Relaxed structures: Fm-3m Ag(111) on P63mc CdSe(0001)A

9 cells of Ag(111) on 4 of CdSe(0001)A, with [01-1] along [11-20]; the film is strained by +0.0% and +0.0% in the plane and +0.2% along its normal. The learned potential PET-MAD placed the film on the substrate, for up to three pairs of terminations. DFT then relaxed up to 6 Å on each side of the interface, with the rest of the substrate held and the rest of the film rigid, and the same atoms of each slab alone.

The slab of P63mc CdSe(0001)A alone (28 Cd and 28 Se atoms), relaxed in r2SCAN+rVV10:
56
Lattice="8.6569 0 0 -4.3285 7.4971 0 0 0 35.84" pbc="T T F"
Cd 6.493 3.735 6.82
Se 2.168 1.248 7.614
Se 6.497 1.343 7.849
Se -0.092 4.949 7.835
Se 4.42 4.94 7.854
Cd 2.167 6.235 8.515
Cd 0.19 2.4 8.817
Cd 4.155 2.378 8.819
Cd -2.165 6.456 8.818
Se 2.164 6.247 11.234
Se 0.008 2.495 11.437
Se 4.32 2.494 11.439
Se -2.165 6.257 11.439
Cd 2.164 1.25 12.244
Cd 6.493 1.25 12.244
Cd 0 4.998 12.244
Cd 4.329 4.998 12.244
Se 2.164 1.25 14.896
Se 6.493 1.25 14.896
Se 0 4.998 14.896
Se 4.329 4.998 14.896
Cd 0 2.499 15.768
Cd 4.329 2.499 15.768
Cd -2.164 6.248 15.768
Cd 2.164 6.248 15.768
Se 0 2.499 18.421
Se 4.329 2.499 18.421
Se -2.164 6.248 18.421
Se 2.164 6.248 18.421
Cd 2.164 1.25 19.292
Cd 6.493 1.25 19.292
Cd 0 4.998 19.292
Cd 4.329 4.998 19.292
Se 2.164 1.25 21.945
Se 6.493 1.25 21.945
Se 0 4.998 21.945
Se 4.329 4.998 21.945
Cd 0 2.499 22.817
Cd 4.329 2.499 22.817
Cd -2.164 6.248 22.817
Cd 2.164 6.248 22.817
Se 2.155 6.246 25.414
Se -0.023 2.506 25.476
Se 4.344 2.508 25.476
Se -2.171 6.222 25.476
Cd 2.16 1.247 26.307
Cd 6.486 1.194 26.39
Cd 0.037 5.021 26.389
Cd 4.27 5.025 26.389
Se 6.495 0.997 29.028
Se 2.169 1.242 28.989
Cd -0.151 2.581 29.011
Cd 4.491 2.594 29.014
Se 0.213 5.114 29.026
Se 4.091 5.129 29.026
Cd -2.172 6.053 29.013

The strained slab of Fm-3m Ag(111) alone (45 Ag atoms), relaxed in r2SCAN+rVV10:
45
Lattice="8.6569 0 0 -4.3285 7.4971 0 0 0 23.04" pbc="T T F"
Ag 0.873 0.342 6.806
Ag 3.758 0.341 6.806
Ag 6.644 0.341 6.807
Ag -0.57 2.84 6.808
Ag 2.316 2.839 6.806
Ag 5.202 2.84 6.809
Ag -2.013 5.338 6.808
Ag 0.873 5.339 6.807
Ag 3.758 5.339 6.806
Ag 0.878 2.005 9.17
Ag 3.761 2.005 9.17
Ag 6.648 2.005 9.172
Ag -0.566 4.505 9.172
Ag 2.319 4.504 9.171
Ag 5.205 4.504 9.172
Ag -2.009 7.004 9.17
Ag 0.877 7.003 9.171
Ag 3.763 7.003 9.171
Ag -0.565 1.171 11.52
Ag 2.321 1.171 11.52
Ag 5.206 1.171 11.52
Ag -2.008 3.67 11.52
Ag 0.878 3.67 11.52
Ag 3.763 3.67 11.52
Ag -3.451 6.169 11.52
Ag -0.565 6.169 11.52
Ag 2.321 6.169 11.52
Ag 0.879 0.334 13.872
Ag 3.765 0.334 13.872
Ag 6.65 0.334 13.872
Ag -0.564 2.833 13.872
Ag 2.322 2.833 13.872
Ag 5.207 2.833 13.872
Ag -2.007 5.332 13.872
Ag 0.879 5.332 13.872
Ag 3.765 5.332 13.872
Ag 0.879 2.003 16.234
Ag 3.765 2.003 16.234
Ag 6.65 2.003 16.234
Ag -0.564 4.502 16.234
Ag 2.322 4.502 16.234
Ag 5.207 4.502 16.234
Ag -2.007 7.001 16.234
Ag 0.879 7.001 16.234
Ag 3.765 7.001 16.234

The interface (45 Ag, 28 Cd and 28 Se atoms), relaxed in r2SCAN+rVV10:
101
Lattice="8.6569 0 0 -4.3285 7.4971 0 0 0 48" pbc="T T F"
Se 2.164 1.189 6.758
Se -0.056 5.033 6.761
Se 4.388 5.036 6.763
Cd 0.44 2.755 7.843
Cd 3.894 2.754 7.837
Cd 2.164 5.75 7.836
Cd -2.161 6.254 7.847
Se -0.002 2.505 10.435
Se 4.327 2.504 10.433
Se 2.164 6.253 10.431
Se -2.165 6.254 10.505
Cd 2.163 1.253 11.325
Cd 6.491 1.254 11.319
Cd -0.002 5.006 11.325
Cd 4.331 5.004 11.325
Se 2.164 1.25 13.974
Se 6.493 1.25 13.974
Se 0 4.998 13.974
Se 4.329 4.998 13.974
Cd 0 2.499 14.846
Cd 4.329 2.499 14.846
Cd -2.164 6.248 14.846
Cd 2.164 6.248 14.846
Se 0 2.499 17.499
Se 4.329 2.499 17.499
Se -2.164 6.248 17.499
Se 2.164 6.248 17.499
Cd 2.164 1.25 18.37
Cd 6.493 1.25 18.37
Cd 0 4.998 18.37
Cd 4.329 4.998 18.37
Se 2.164 1.25 21.023
Se 6.493 1.25 21.023
Se 0 4.998 21.023
Se 4.329 4.998 21.023
Cd 0 2.499 21.895
Cd 4.329 2.499 21.895
Cd -2.164 6.248 21.895
Cd 2.164 6.248 21.895
Se 0 2.499 24.547
Se 4.329 2.499 24.547
Se -2.164 6.248 24.547
Se 2.164 6.248 24.547
Cd 2.177 1.243 25.442
Cd 6.475 1.232 25.384
Cd 0.007 5.021 25.379
Cd 4.315 5.005 25.454
Se 6.367 1.095 28.007
Se 0.08 5.178 28
Se 2.125 1.263 28.135
Se 4.261 5.017 28.1
Cd -0.12 2.564 28.482
Cd 4.285 2.49 29.143
Cd -2.191 6.265 29.098
Cd 2.208 6.227 29.329
Se -1.962 3.642 30.235
Ag 0.907 0.314 31.725
Ag 3.775 0.335 31.69
Ag 2.358 2.825 31.724
Ag 3.749 5.346 31.733
Ag 6.654 0.315 31.759
Ag 0.901 5.345 31.761
Ag -0.389 2.737 31.963
Ag 5.091 2.737 31.972
Ag -1.977 5.49 31.964
Ag 2.322 4.498 34.142
Ag 0.859 7.014 34.132
Ag 3.769 7.005 34.142
Ag 0.906 1.989 34.208
Ag 3.745 1.992 34.211
Ag 6.648 1.988 34.197
Ag -0.552 4.514 34.197
Ag 5.182 4.52 34.192
Ag -2.005 7.026 34.207
Ag -0.592 1.188 36.518
Ag 2.294 1.188 36.518
Ag 5.179 1.188 36.518
Ag -2.035 3.687 36.518
Ag 0.851 3.687 36.518
Ag 3.736 3.687 36.518
Ag -3.478 6.186 36.518
Ag -0.592 6.186 36.518
Ag 2.294 6.186 36.518
Ag 0.852 0.351 38.87
Ag 3.738 0.351 38.87
Ag 6.623 0.351 38.87
Ag -0.591 2.85 38.87
Ag 2.295 2.85 38.87
Ag 5.181 2.85 38.87
Ag -2.034 5.349 38.87
Ag 0.852 5.349 38.87
Ag 3.738 5.349 38.87
Ag 0.852 2.02 41.232
Ag 3.738 2.02 41.232
Ag 6.623 2.02 41.232
Ag -0.591 4.519 41.232
Ag 2.295 4.519 41.232
Ag 5.181 4.519 41.232
Ag -2.033 7.018 41.232
Ag 0.852 7.018 41.232
Ag 3.738 7.018 41.232

The slab of P63mc CdSe(0001)A alone (28 Cd and 28 Se atoms), relaxed in r2SCAN+rVV10:
56
Lattice="8.6569 0 0 -4.3285 7.4971 0 0 0 38.4" pbc="T T F"
Se 2.164 1.189 7.207
Se -0.056 5.033 7.21
Se 4.388 5.036 7.212
Cd 0.44 2.755 8.292
Cd 3.894 2.754 8.286
Cd 2.164 5.75 8.285
Cd -2.161 6.254 8.296
Se -0.002 2.505 10.885
Se 4.327 2.504 10.882
Se 2.164 6.253 10.88
Se -2.165 6.254 10.954
Cd 2.163 1.253 11.775
Cd 6.491 1.254 11.768
Cd -0.002 5.006 11.774
Cd 4.331 5.004 11.774
Se 2.164 1.25 14.424
Se 6.493 1.25 14.424
Se 0 4.998 14.424
Se 4.329 4.998 14.424
Cd 0 2.499 15.295
Cd 4.329 2.499 15.295
Cd -2.164 6.248 15.295
Cd 2.164 6.248 15.295
Se 0 2.499 17.948
Se 4.329 2.499 17.948
Se -2.164 6.248 17.948
Se 2.164 6.248 17.948
Cd 2.164 1.25 18.82
Cd 6.493 1.25 18.82
Cd 0 4.998 18.82
Cd 4.329 4.998 18.82
Se 2.164 1.25 21.472
Se 6.493 1.25 21.472
Se 0 4.998 21.472
Se 4.329 4.998 21.472
Cd 0 2.499 22.344
Cd 4.329 2.499 22.344
Cd -2.164 6.248 22.344
Cd 2.164 6.248 22.344
Se 0 2.499 24.997
Se 4.329 2.499 24.997
Se -2.164 6.248 24.997
Se 2.164 6.248 24.997
Cd 6.494 1.277 25.762
Cd -0.024 4.984 25.764
Cd 4.354 4.984 25.76
Cd 2.164 1.249 26.192
Se 6.492 1.271 28.386
Se -0.01 4.983 28.387
Se 4.346 4.984 28.383
Cd 2.167 6.247 28.504
Se 2.164 1.245 29.009
Cd -0.223 2.622 29.619
Cd 4.55 2.624 29.619
Cd -2.16 5.989 29.611
Se -2.162 3.746 31.192
